Relaxed structures: I-42d ZnSiAs2(100) on P4/nmm CaHI(001)

1 cell of ZnSiAs2(100) on 4 of CaHI(001), with [010] along [110]; the film is strained by +4.1% and +1.5% in the plane and −2.5% along its normal. The learned potential PET-MAD placed the film on the substrate, for up to three pairs of terminations. DFT then relaxed up to 6 Å on each side of the interface, with the rest of the substrate held and the rest of the film rigid, and the same atoms of each slab alone.

The interface (32 As, 24 Ca, 24 H, 24 I, 16 Si and 16 Zn atoms), relaxed in r2SCAN+rVV10:
136
Lattice="4.0116 4.0116 0 -8.0232 8.0232 0 0 0 60.48" pbc="T T F"
I -2.003 4.011 6.64
I 2.009 4.011 6.64
I -6.014 8.022 6.64
I -2.003 8.022 6.64
Ca 0.002 2.004 8.233
Ca -4.01 6.015 8.233
Ca 0.002 6.016 8.233
Ca -4.01 10.027 8.233
H 2.004 2.005 9.445
H -4.01 4.011 9.446
H 0.002 4.011 9.446
H -2.008 6.017 9.445
H 2.004 6.017 9.445
H -8.021 8.023 9.446
H -4.01 8.023 9.446
H -2.008 10.028 9.445
Ca -2.006 4.012 10.657
Ca 2.006 4.012 10.657
Ca -6.017 8.023 10.657
Ca -2.006 8.023 10.657
I 0 2.006 12.229
I -4.012 6.017 12.229
I 0 6.017 12.229
I -4.012 10.029 12.229
I -2.006 4.012 15.414
I 2.006 4.012 15.414
I -6.017 8.023 15.414
I -2.006 8.023 15.414
Ca 0 2.006 16.986
Ca -4.012 6.017 16.986
Ca 0 6.017 16.986
Ca -4.012 10.029 16.986
H 0 0 18.201
H -2.006 2.006 18.201
H 2.006 2.006 18.201
H -4.012 4.012 18.201
H 0 4.012 18.201
H -6.017 6.017 18.201
H -2.006 6.017 18.201
H -4.012 8.023 18.201
Ca -2.006 4.012 19.415
Ca 2.006 4.012 19.415
Ca -6.017 8.023 19.415
Ca -2.006 8.023 19.415
I 0 2.006 20.987
I -4.012 6.017 20.987
I 0 6.017 20.987
I -4.012 10.029 20.987
I -2.006 4.012 24.172
I 2.006 4.012 24.172
I -6.017 8.023 24.172
I -2.006 8.023 24.172
Ca -4.013 6.026 25.71
Ca 0 6.012 25.7
Ca -0.005 1.998 25.758
Ca -4.001 10.034 25.761
H -0.012 4.032 26.932
H -5.975 6.021 26.942
H -2.002 6.02 26.933
H 1.964 6.015 26.926
H -3.997 8.007 26.947
H 0 8.022 26.931
H -8.02 8.022 26.95
H -6.014 10.027 26.958
Ca -2.03 4.026 28.115
Ca -1.973 8.006 28.127
Ca 1.976 4.01 28.156
Ca -5.985 8.03 28.187
I -0.112 2.03 29.591
I -3.9 10.019 29.611
I -3.967 5.998 29.782
I -0.012 6.021 29.796
As -6.062 8.565 32.055
As 2.01 3.152 32.185
Si -3.889 11.873 33.471
Zn -2.499 3.538 33.611
Si -0.006 3.504 33.573
Zn -4.302 7.859 33.572
As -3.618 5.7 34.605
As 0.307 5.631 34.665
As -3.52 9.847 34.688
As 0.196 1.639 35.011
Si -5.596 5.702 36.039
Si -1.649 5.84 36.01
Zn -5.614 9.696 36.082
Zn 2.179 5.74 36.266
As -1.63 3.883 37.441
As -5.695 7.644 37.443
As -1.657 7.761 37.383
As 2.327 3.679 37.534
Zn -3.665 3.715 38.812
Si 0.342 3.716 38.816
Si -7.691 7.732 38.815
Zn -3.679 7.732 38.81
As 0.34 1.712 40.119
As -3.674 5.723 40.232
As 0.28 5.676 40.175
As -3.616 9.781 40.174
Zn -1.673 1.715 41.534
Si -5.676 5.722 41.54
Si -1.673 5.727 41.539
Zn -5.671 9.732 41.537
As -1.666 7.73 42.844
As -1.61 3.764 42.898
As -5.737 7.682 42.9
As 2.343 3.718 42.957
Zn -3.665 3.715 44.262
Si 0.342 3.716 44.265
Si -7.691 7.732 44.264
Zn -3.679 7.732 44.259
As 0.34 1.712 45.568
As 0.28 5.676 45.624
As -3.616 9.781 45.623
As -3.674 5.723 45.682
Zn -1.673 1.715 46.984
Si -5.676 5.722 46.99
Si -1.673 5.727 46.989
Zn -5.671 9.732 46.986
As -1.61 3.764 48.348
As -5.737 7.682 48.349
As -1.666 7.73 48.293
As 2.343 3.718 48.406
Zn -3.664 7.851 49.6
Si 0.363 3.655 49.74
Zn 0.356 7.642 49.711
Si -3.727 11.734 49.773
As -3.558 5.828 50.829
As 0.233 5.568 51.129
As -3.534 9.766 51.136
As 0.366 1.679 51.174
Zn -5.488 8.534 52.116
Zn -1.817 2.389 52.249
Si -5.416 6.033 52.256
Si -1.777 5.933 52.402
As -1.068 8.061 53.712
As -2.499 4.111 53.852

The strained slab of I-42d ZnSiAs2(100) alone (32 As, 16 Si and 16 Zn atoms), relaxed in r2SCAN+rVV10:
64
Lattice="4.0116 4.0116 0 -8.0232 8.0232 0 0 0 35.84" pbc="T T F"
As -6.074 8.594 6.991
As 2.023 3.128 7.14
Si -3.868 11.876 8.453
Si 0.029 3.492 8.582
Zn -4.352 7.887 8.569
Zn -2.462 3.542 8.687
As -3.622 5.718 9.616
As 0.313 5.627 9.677
As -3.526 9.857 9.692
As 0.213 1.627 10.011
Si -5.601 5.703 11.043
Si -1.648 5.843 11.022
Zn -5.609 9.7 11.097
Zn 2.191 5.743 11.27
As -1.657 7.766 12.394
As 2.327 3.684 12.544
As -1.632 3.884 12.451
As -5.697 7.644 12.453
Zn -3.667 3.721 13.823
Si 0.34 3.722 13.826
Si -7.692 7.739 13.825
Zn -3.68 7.739 13.82
As 0.338 1.719 15.13
As -3.676 5.73 15.243
As 0.279 5.683 15.186
As -3.618 9.788 15.184
Zn -1.675 1.721 16.545
Zn -5.673 9.738 16.547
Si -5.677 5.728 16.551
Si -1.675 5.733 16.55
As -1.612 3.77 17.909
As -5.739 7.688 17.91
As -1.668 7.736 17.854
As 2.341 3.724 17.968
Zn -3.667 3.721 19.272
Si 0.34 3.722 19.276
Si -7.692 7.739 19.275
Zn -3.68 7.739 19.27
As 0.338 1.719 20.579
As 0.279 5.683 20.635
As -3.618 9.788 20.634
As -3.676 5.73 20.692
Zn -1.675 1.721 21.994
Si -5.677 5.728 22
Si -1.675 5.733 22
Zn -5.673 9.738 21.997
As -1.668 7.736 23.304
As 2.341 3.724 23.417
As -1.612 3.77 23.359
As -5.739 7.688 23.36
Zn -3.666 7.857 24.61
Zn 0.355 7.648 24.722
Si 0.361 3.661 24.751
Si -3.729 11.741 24.784
As -3.56 5.834 25.839
As 0.231 5.574 26.14
As -3.536 9.772 26.146
As 0.364 1.685 26.185
Zn -5.49 8.54 27.127
Zn -1.818 2.395 27.26
Si -5.417 6.039 27.266
Si -1.779 5.939 27.413
As -1.07 8.067 28.723
As -2.501 4.117 28.863
